Relaxed structures from a DFT study of Mo at the Σ3 (111)[1-10] symmetric tilt grain boundary in fcc Cu

They can include metastable forms and reference structures, such as a clean host or a free molecule. Learned potentials proposed many of the starting structures, and made any amorphous part.

A periodic cell (Cu143Mo), relaxed in r2SCAN with the first 12 atoms held:
144
Lattice="7.5851 -4.3793 0 7.5851 4.3793 0 0 0 24.7719" pbc="T T T"
Cu 5.057 -2.19 0
Cu 7.585 -2.19 0
Cu 10.113 -2.19 0
Cu 1.264 0 0
Cu 3.793 0 0
Cu 6.321 0 0
Cu 8.849 0 0
Cu 11.378 0 0
Cu 13.906 0 0
Cu 5.057 2.19 0
Cu 7.585 2.19 0
Cu 10.113 2.19 0
Cu 6.316 -2.916 2.066
Cu 8.843 -2.916 2.065
Cu 2.524 -0.728 2.065
Cu 5.049 -0.726 2.063
Cu 7.58 -0.727 2.066
Cu 10.108 -0.729 2.063
Cu 12.636 -0.726 2.065
Cu 3.789 1.463 2.065
Cu 6.315 1.463 2.064
Cu 8.843 1.463 2.065
Cu 11.372 1.464 2.064
Cu 7.582 3.654 2.063
Cu 7.575 -3.642 4.127
Cu 3.782 -1.456 4.125
Cu 6.305 -1.45 4.12
Cu 8.838 -1.454 4.127
Cu 11.37 -1.454 4.125
Cu 2.519 0.735 4.118
Cu 5.048 0.737 4.125
Cu 7.575 0.735 4.127
Cu 10.103 0.729 4.119
Cu 12.632 0.736 4.127
Cu 6.317 2.929 4.119
Cu 8.84 2.923 4.125
Cu 5.038 -2.179 6.192
Cu 7.557 -2.174 6.176
Cu 10.099 -2.181 6.178
Cu 1.25 0.008 6.178
Cu 3.779 0.008 6.177
Cu 6.302 0.01 6.192
Cu 8.833 0.003 6.191
Cu 11.363 0.004 6.192
Cu 13.896 0.012 6.191
Cu 5.055 2.206 6.175
Cu 7.574 2.2 6.192
Cu 10.098 2.183 6.175
Cu 8.811 -2.898 8.219
Cu 2.51 -0.744 8.219
Cu 3.796 1.482 8.219
Cu 6.294 -2.902 8.253
Cu 5.032 -0.716 8.258
Cu 7.557 -0.715 8.253
Cu 10.094 -0.728 8.257
Cu 12.635 -0.714 8.252
Cu 6.313 1.477 8.251
Cu 8.832 1.457 8.252
Cu 11.359 1.457 8.251
Cu 7.574 3.665 8.257
Cu 7.526 -3.637 10.325
Cu 3.788 -1.481 10.32
Cu 6.299 -1.447 10.322
Cu 8.809 -1.415 10.325
Cu 11.377 -1.414 10.322
Mo 2.507 0.742 10.325
Cu 5.073 0.744 10.32
Cu 7.563 0.741 10.32
Cu 10.092 0.741 10.322
Cu 12.621 0.743 10.32
Cu 6.3 2.932 10.322
Cu 8.809 2.897 10.322
Cu 5.04 -2.179 12.396
Cu 7.565 -2.178 12.395
Cu 10.088 -2.149 12.428
Cu 1.216 0.002 12.428
Cu 3.786 0.004 12.429
Cu 6.303 0.009 12.396
Cu 8.823 0.025 12.397
Cu 11.353 0.025 12.396
Cu 13.871 0.01 12.397
Cu 5.027 2.2 12.396
Cu 7.551 2.198 12.396
Cu 10.089 2.21 12.396
Cu 7.558 -3.636 14.479
Cu 3.776 -1.456 14.476
Cu 6.299 -1.448 14.458
Cu 8.823 -1.443 14.479
Cu 11.364 -1.443 14.476
Cu 2.509 0.741 14.471
Cu 5.045 0.742 14.476
Cu 7.564 0.74 14.46
Cu 10.094 0.738 14.458
Cu 12.622 0.742 14.46
Cu 6.304 2.932 14.458
Cu 8.827 2.923 14.476
Cu 6.301 -2.907 16.528
Cu 8.834 -2.911 16.53
Cu 2.513 -0.723 16.528
Cu 5.041 -0.721 16.528
Cu 7.565 -0.719 16.528
Cu 10.098 -0.722 16.531
Cu 12.632 -0.718 16.528
Cu 3.779 1.469 16.528
Cu 6.31 1.472 16.527
Cu 8.834 1.462 16.528
Cu 11.361 1.463 16.527
Cu 7.571 3.658 16.531
Cu 5.041 -2.181 18.589
Cu 7.572 -2.182 18.588
Cu 10.101 -2.182 18.588
Cu 1.252 0.007 18.588
Cu 3.78 0.007 18.587
Cu 6.306 0.009 18.589
Cu 8.835 0.005 18.59
Cu 11.365 0.006 18.59
Cu 13.895 0.01 18.59
Cu 5.044 2.198 18.586
Cu 7.573 2.197 18.59
Cu 10.1 2.196 18.586
Cu 7.577 -3.644 20.65
Cu 3.781 -1.454 20.65
Cu 6.311 -1.454 20.648
Cu 8.84 -1.455 20.65
Cu 11.367 -1.455 20.649
Cu 2.519 0.735 20.645
Cu 5.046 0.736 20.65
Cu 7.575 0.736 20.648
Cu 10.104 0.735 20.649
Cu 12.632 0.735 20.648
Cu 6.312 2.925 20.649
Cu 8.84 2.926 20.649
Cu 6.315 -2.917 22.707
Cu 8.845 -2.917 22.707
Cu 2.523 -0.725 22.708
Cu 5.051 -0.727 22.708
Cu 7.58 -0.726 22.707
Cu 10.108 -0.727 22.708
Cu 12.636 -0.727 22.707
Cu 3.786 1.462 22.708
Cu 6.315 1.462 22.709
Cu 8.843 1.464 22.707
Cu 11.373 1.463 22.709
Cu 7.58 3.653 22.708

A periodic cell (Cu143Mo), relaxed in r2SCAN with the first 12 atoms held:
144
Lattice="7.5851 -4.3793 0 7.5851 4.3793 0 0 0 24.7719" pbc="T T T"
Cu 5.057 -2.19 0
Cu 7.585 -2.19 0
Cu 10.113 -2.19 0
Cu 1.264 0 0
Cu 3.793 0 0
Cu 6.321 0 0
Cu 8.849 0 0
Cu 11.378 0 0
Cu 13.906 0 0
Cu 5.057 2.19 0
Cu 7.585 2.19 0
Cu 10.113 2.19 0
Cu 6.316 -2.916 2.063
Cu 8.844 -2.917 2.065
Cu 2.522 -0.726 2.064
Cu 5.052 -0.728 2.065
Cu 7.58 -0.726 2.065
Cu 10.108 -0.726 2.065
Cu 12.636 -0.727 2.065
Cu 3.787 1.463 2.062
Cu 6.315 1.463 2.065
Cu 8.844 1.463 2.062
Cu 11.373 1.463 2.065
Cu 7.58 3.652 2.065
Cu 7.574 -3.643 4.123
Cu 3.781 -1.453 4.122
Cu 6.311 -1.454 4.124
Cu 8.839 -1.456 4.122
Cu 11.368 -1.453 4.124
Cu 2.52 0.736 4.123
Cu 5.046 0.735 4.123
Cu 7.574 0.735 4.124
Cu 10.103 0.736 4.123
Cu 12.632 0.736 4.124
Cu 6.313 2.927 4.122
Cu 8.84 2.924 4.123
Cu 5.036 -2.178 6.179
Cu 7.569 -2.181 6.185
Cu 10.101 -2.18 6.183
Cu 1.251 0.008 6.175
Cu 3.78 0.009 6.184
Cu 6.306 0.008 6.19
Cu 8.835 0.001 6.179
Cu 11.363 0.009 6.19
Cu 13.89 0.009 6.185
Cu 5.049 2.201 6.179
Cu 7.571 2.196 6.183
Cu 10.099 2.196 6.184
Cu 6.288 -2.901 8.232
Cu 8.831 -2.908 8.233
Cu 2.511 -0.72 8.232
Cu 3.787 1.479 8.233
Cu 8.83 1.455 8.233
Cu 7.566 3.66 8.233
Cu 5.032 -0.717 8.253
Cu 7.566 -0.727 8.253
Cu 10.094 -0.726 8.254
Cu 12.629 -0.715 8.253
Cu 6.308 1.474 8.254
Cu 11.354 1.475 8.253
Cu 7.542 -3.625 10.27
Cu 8.825 -1.463 10.322
Cu 3.755 -1.438 10.324
Cu 6.282 -1.442 10.31
Cu 11.37 -1.441 10.31
Cu 7.566 0.727 10.31
Cu 10.087 0.728 10.31
Cu 2.525 0.755 10.272
Cu 5.045 0.754 10.31
Cu 12.607 0.755 10.31
Cu 6.311 2.942 10.322
Cu 8.825 2.91 10.272
Cu 5.011 -2.163 12.387
Cu 7.521 -2.15 12.388
Cu 10.123 -2.149 12.386
Mo 1.235 0.017 12.388
Cu 3.802 0.036 12.385
Cu 6.293 0.015 12.386
Cu 8.822 -0.004 12.386
Cu 11.351 0.017 12.386
Cu 13.84 0.036 12.388
Cu 5.047 2.215 12.386
Cu 7.555 2.161 12.386
Cu 10.087 2.164 12.385
Cu 3.755 -1.438 14.45
Cu 7.541 -3.624 14.504
Cu 8.827 -1.463 14.45
Cu 6.282 -1.442 14.463
Cu 11.371 -1.441 14.462
Cu 7.566 0.726 14.462
Cu 10.088 0.729 14.462
Cu 2.526 0.754 14.501
Cu 5.045 0.753 14.462
Cu 12.607 0.754 14.463
Cu 6.313 2.94 14.45
Cu 8.827 2.91 14.501
Cu 6.288 -2.901 16.543
Cu 8.831 -2.908 16.54
Cu 2.511 -0.72 16.54
Cu 5.032 -0.716 16.519
Cu 7.566 -0.727 16.519
Cu 10.095 -0.725 16.519
Cu 12.63 -0.714 16.519
Cu 3.788 1.479 16.539
Cu 6.307 1.473 16.519
Cu 8.83 1.454 16.539
Cu 11.353 1.475 16.519
Cu 7.566 3.659 16.54
Cu 5.036 -2.177 18.594
Cu 7.569 -2.181 18.59
Cu 10.101 -2.179 18.588
Cu 1.25 0.008 18.597
Cu 3.78 0.01 18.587
Cu 6.306 0.008 18.583
Cu 8.835 0.001 18.593
Cu 11.364 0.009 18.583
Cu 13.89 0.009 18.59
Cu 5.049 2.202 18.593
Cu 7.57 2.195 18.588
Cu 10.098 2.196 18.587
Cu 7.574 -3.643 20.65
Cu 6.311 -1.454 20.649
Cu 11.367 -1.453 20.649
Cu 2.519 0.737 20.648
Cu 5.045 0.736 20.648
Cu 7.574 0.736 20.649
Cu 10.102 0.737 20.648
Cu 12.632 0.736 20.649
Cu 8.838 2.924 20.648
Cu 3.779 -1.452 20.65
Cu 8.838 -1.456 20.651
Cu 6.312 2.927 20.651
Cu 6.315 -2.916 22.709
Cu 8.843 -2.917 22.708
Cu 2.521 -0.726 22.708
Cu 5.051 -0.727 22.707
Cu 7.58 -0.726 22.707
Cu 10.107 -0.726 22.707
Cu 12.636 -0.727 22.707
Cu 3.786 1.463 22.71
Cu 6.314 1.463 22.707
Cu 8.843 1.464 22.71
Cu 11.372 1.463 22.707
Cu 7.58 3.653 22.708

A slab (Cu143Mo), relaxed in r2SCAN with the first 12 atoms held:
144
Lattice="7.5851 -4.3793 0 7.5851 4.3793 0 0 0 35.64" pbc="T T F"
Cu 5.057 -2.19 18.85
Cu 7.586 -2.19 18.85
Cu 10.114 -2.19 18.85
Cu 1.265 0 18.85
Cu 3.793 0 18.85
Cu 6.322 0 18.85
Cu 8.85 0 18.85
Cu 11.378 0 18.85
Cu 13.907 0 18.85
Cu 5.057 2.189 18.85
Cu 7.586 2.189 18.85
Cu 10.114 2.189 18.85
Cu 1.266 0.039 6.361
Cu 7.553 2.168 6.361
Cu 10.151 2.168 6.362
Cu 5.083 -2.209 6.465
Cu 7.591 -2.161 6.465
Cu 10.112 -2.162 6.467
Cu 3.79 -0.003 6.474
Cu 6.295 -0.012 6.467
Cu 8.851 0.003 6.475
Cu 11.409 -0.013 6.464
Cu 13.912 -0.003 6.471
Cu 5.036 2.171 6.465
Mo 8.851 2.919 8.395
Cu 7.57 -3.615 8.508
Cu 3.833 -1.465 8.509
Cu 6.322 -1.46 8.53
Cu 8.851 -1.46 8.52
Cu 11.379 -1.46 8.529
Cu 5.057 0.729 8.519
Cu 7.564 0.699 8.509
Cu 10.139 0.698 8.509
Cu 12.644 0.729 8.519
Cu 2.545 0.765 8.509
Cu 6.284 2.916 8.508
Cu 6.315 -2.918 10.585
Cu 8.851 -2.924 10.576
Cu 2.538 -0.726 10.581
Cu 5.064 -0.725 10.585
Cu 7.589 -0.737 10.585
Cu 10.113 -0.738 10.585
Cu 12.638 -0.725 10.584
Cu 3.802 1.461 10.585
Cu 6.326 1.461 10.576
Cu 8.851 1.451 10.581
Cu 11.376 1.461 10.575
Cu 7.578 3.654 10.582
Cu 5.053 -2.187 12.645
Cu 7.584 -2.194 12.645
Cu 10.113 -2.193 12.645
Cu 1.263 -0.002 12.645
Cu 6.323 0.003 12.645
Cu 11.373 0.002 12.645
Cu 5.06 2.193 12.645
Cu 7.586 2.191 12.646
Cu 10.112 2.191 12.646
Cu 3.797 0.005 12.653
Cu 8.848 -0.006 12.653
Cu 13.901 0.003 12.654
Cu 7.586 -3.65 14.712
Cu 3.792 -1.46 14.712
Cu 6.321 -1.46 14.713
Cu 8.85 -1.464 14.719
Cu 11.378 -1.46 14.713
Cu 2.529 0.73 14.713
Cu 5.061 0.731 14.719
Cu 7.586 0.73 14.713
Cu 10.113 0.73 14.712
Cu 12.638 0.732 14.717
Cu 6.322 2.919 14.713
Cu 8.85 2.92 14.716
Cu 6.321 -2.919 16.779
Cu 8.848 -2.92 16.78
Cu 2.528 -0.729 16.778
Cu 5.055 -0.73 16.779
Cu 7.584 -0.728 16.779
Cu 10.113 -0.728 16.779
Cu 12.641 -0.73 16.779
Cu 3.79 1.46 16.779
Cu 6.321 1.461 16.781
Cu 8.848 1.46 16.778
Cu 11.376 1.461 16.78
Cu 7.584 3.65 16.779
Cu 6.323 -2.92 20.919
Cu 8.851 -2.92 20.92
Cu 2.529 -0.731 20.921
Cu 5.058 -0.731 20.92
Cu 7.587 -0.73 20.92
Cu 10.115 -0.73 20.92
Cu 12.644 -0.731 20.919
Cu 3.794 1.459 20.92
Cu 6.323 1.459 20.92
Cu 8.851 1.46 20.922
Cu 11.379 1.459 20.92
Cu 7.588 3.648 20.922
Cu 7.588 -3.65 22.986
Cu 3.795 -1.461 22.986
Cu 6.324 -1.461 22.986
Cu 8.852 -1.461 22.984
Cu 11.381 -1.46 22.986
Cu 2.531 0.729 22.986
Cu 5.06 0.729 22.984
Cu 7.588 0.729 22.986
Cu 10.117 0.729 22.986
Cu 12.645 0.729 22.984
Cu 6.324 2.918 22.986
Cu 8.852 2.918 22.988
Cu 5.059 -2.191 25.051
Cu 7.588 -2.19 25.051
Cu 10.116 -2.19 25.051
Cu 1.267 -0.001 25.052
Cu 3.795 0 25.051
Cu 6.323 0 25.051
Cu 8.852 -0.001 25.051
Cu 11.38 -0.001 25.052
Cu 13.908 -0.001 25.051
Cu 5.059 2.188 25.051
Cu 7.588 2.189 25.052
Cu 10.116 2.189 25.052
Cu 6.322 -2.92 27.111
Cu 8.85 -2.919 27.111
Cu 2.529 -0.73 27.11
Cu 5.057 -0.73 27.111
Cu 7.586 -0.729 27.111
Cu 10.114 -0.729 27.111
Cu 12.643 -0.73 27.111
Cu 3.793 1.46 27.111
Cu 6.321 1.46 27.111
Cu 8.85 1.46 27.11
Cu 11.379 1.46 27.111
Cu 7.586 3.65 27.111
Cu 7.588 -3.651 29.154
Cu 3.795 -1.461 29.152
Cu 6.324 -1.461 29.153
Cu 8.852 -1.461 29.153
Cu 11.381 -1.46 29.153
Cu 2.531 0.729 29.153
Cu 5.059 0.729 29.153
Cu 7.588 0.729 29.153
Cu 10.117 0.729 29.153
Cu 12.645 0.728 29.153
Cu 6.324 2.918 29.154
Cu 8.852 2.918 29.152

A slab (Cu143Mo, net moment 2.8 μB), relaxed in r2SCAN with the first 12 atoms held:
144
Lattice="7.5851 -4.3793 0 7.5851 4.3793 0 0 0 35.64" pbc="T T F"
Cu 5.057 -2.19 18.85
Cu 7.586 -2.19 18.85
Cu 10.114 -2.19 18.85
Cu 1.265 0 18.85
Cu 3.793 0 18.85
Cu 6.322 0 18.85
Cu 8.85 0 18.85
Cu 11.378 0 18.85
Cu 13.907 0 18.85
Cu 5.057 2.189 18.85
Cu 7.586 2.189 18.85
Cu 10.114 2.189 18.85
Cu 5.054 -2.188 6.481
Cu 7.583 -2.188 6.481
Cu 10.111 -2.188 6.481
Cu 1.262 0.002 6.481
Cu 3.79 0.002 6.481
Cu 6.319 0.002 6.481
Cu 8.847 0.002 6.481
Cu 11.375 0.002 6.481
Cu 13.904 0.002 6.481
Cu 5.055 2.191 6.481
Cu 7.583 2.191 6.481
Cu 10.111 2.191 6.481
Cu 7.582 -3.647 8.523
Cu 3.789 -1.457 8.523
Cu 6.318 -1.458 8.523
Cu 8.846 -1.458 8.523
Cu 11.374 -1.458 8.523
Cu 2.525 0.732 8.523
Cu 5.053 0.732 8.523
Cu 7.582 0.732 8.523
Cu 10.11 0.732 8.523
Cu 12.639 0.732 8.523
Cu 6.318 2.922 8.523
Cu 8.846 2.922 8.523
Cu 6.321 -2.919 10.582
Cu 8.849 -2.919 10.583
Cu 2.528 -0.73 10.583
Cu 5.057 -0.73 10.582
Cu 7.585 -0.73 10.582
Cu 10.113 -0.729 10.582
Cu 12.642 -0.73 10.582
Cu 3.792 1.46 10.583
Cu 6.321 1.46 10.582
Cu 8.849 1.46 10.582
Cu 11.378 1.46 10.582
Cu 7.585 3.65 10.582
Cu 5.056 -2.189 12.648
Cu 7.584 -2.189 12.648
Cu 10.113 -2.189 12.648
Cu 1.264 0 12.648
Cu 3.792 0 12.647
Cu 6.32 0 12.648
Cu 8.849 0.001 12.648
Cu 11.377 0.001 12.648
Cu 13.905 0 12.648
Cu 5.056 2.19 12.648
Cu 7.584 2.19 12.648
Cu 10.113 2.19 12.648
Cu 7.583 -3.648 14.714
Cu 3.791 -1.458 14.714
Cu 6.319 -1.459 14.715
Cu 8.847 -1.458 14.714
Cu 11.376 -1.458 14.714
Cu 2.526 0.731 14.713
Cu 5.055 0.731 14.714
Cu 7.583 0.731 14.715
Cu 10.111 0.731 14.715
Cu 12.64 0.731 14.715
Cu 6.319 2.921 14.715
Cu 8.847 2.921 14.714
Cu 6.319 -2.918 16.78
Cu 8.848 -2.919 16.779
Cu 2.526 -0.728 16.779
Cu 5.055 -0.729 16.78
Cu 7.584 -0.729 16.78
Cu 10.112 -0.729 16.78
Cu 12.64 -0.728 16.78
Cu 3.79 1.461 16.779
Cu 6.319 1.461 16.78
Cu 8.847 1.461 16.78
Cu 11.376 1.461 16.78
Cu 7.583 3.651 16.78
Cu 6.322 -2.92 20.921
Cu 8.85 -2.92 20.921
Cu 2.529 -0.73 20.921
Cu 5.057 -0.73 20.92
Cu 7.587 -0.731 20.921
Cu 10.114 -0.731 20.92
Cu 12.642 -0.73 20.921
Cu 3.793 1.459 20.921
Cu 6.321 1.459 20.921
Cu 8.85 1.46 20.921
Cu 11.379 1.461 20.921
Cu 7.586 3.65 20.92
Cu 7.585 -3.649 22.986
Cu 3.791 -1.46 22.986
Cu 6.319 -1.459 22.984
Cu 8.849 -1.46 22.986
Cu 11.378 -1.46 22.985
Cu 2.528 0.73 22.986
Cu 5.056 0.731 22.986
Cu 7.585 0.73 22.987
Cu 10.113 0.728 22.984
Cu 12.642 0.73 22.987
Cu 6.322 2.921 22.984
Cu 8.85 2.92 22.985
Cu 3.792 0.001 25.05
Cu 5.052 -2.186 25.052
Cu 7.582 -2.188 25.052
Cu 10.113 -2.188 25.05
Cu 1.263 0 25.05
Cu 6.316 0.002 25.052
Cu 8.848 -0.004 25.052
Cu 11.376 -0.003 25.052
Cu 13.909 0.003 25.052
Cu 5.057 2.192 25.052
Cu 7.587 2.193 25.052
Cu 10.112 2.188 25.052
Cu 6.313 -2.913 27.11
Cu 8.847 -2.918 27.117
Cu 2.527 -0.73 27.117
Cu 5.049 -0.725 27.117
Cu 7.576 -0.726 27.11
Cu 10.112 -0.737 27.116
Cu 12.649 -0.727 27.109
Cu 3.792 1.461 27.117
Cu 6.326 1.467 27.109
Cu 8.851 1.453 27.109
Cu 11.374 1.452 27.109
Cu 7.591 3.654 27.116
Cu 7.535 -3.647 29.177
Cu 3.817 -1.505 29.177
Cu 6.319 -1.458 29.168
Cu 8.823 -1.417 29.177
Cu 11.406 -1.417 29.177
Cu 5.109 0.731 29.177
Cu 7.586 0.73 29.159
Cu 10.114 0.726 29.167
Cu 12.643 0.729 29.159
Cu 6.325 2.921 29.167
Cu 8.826 2.874 29.177
Mo 2.529 0.729 29.335
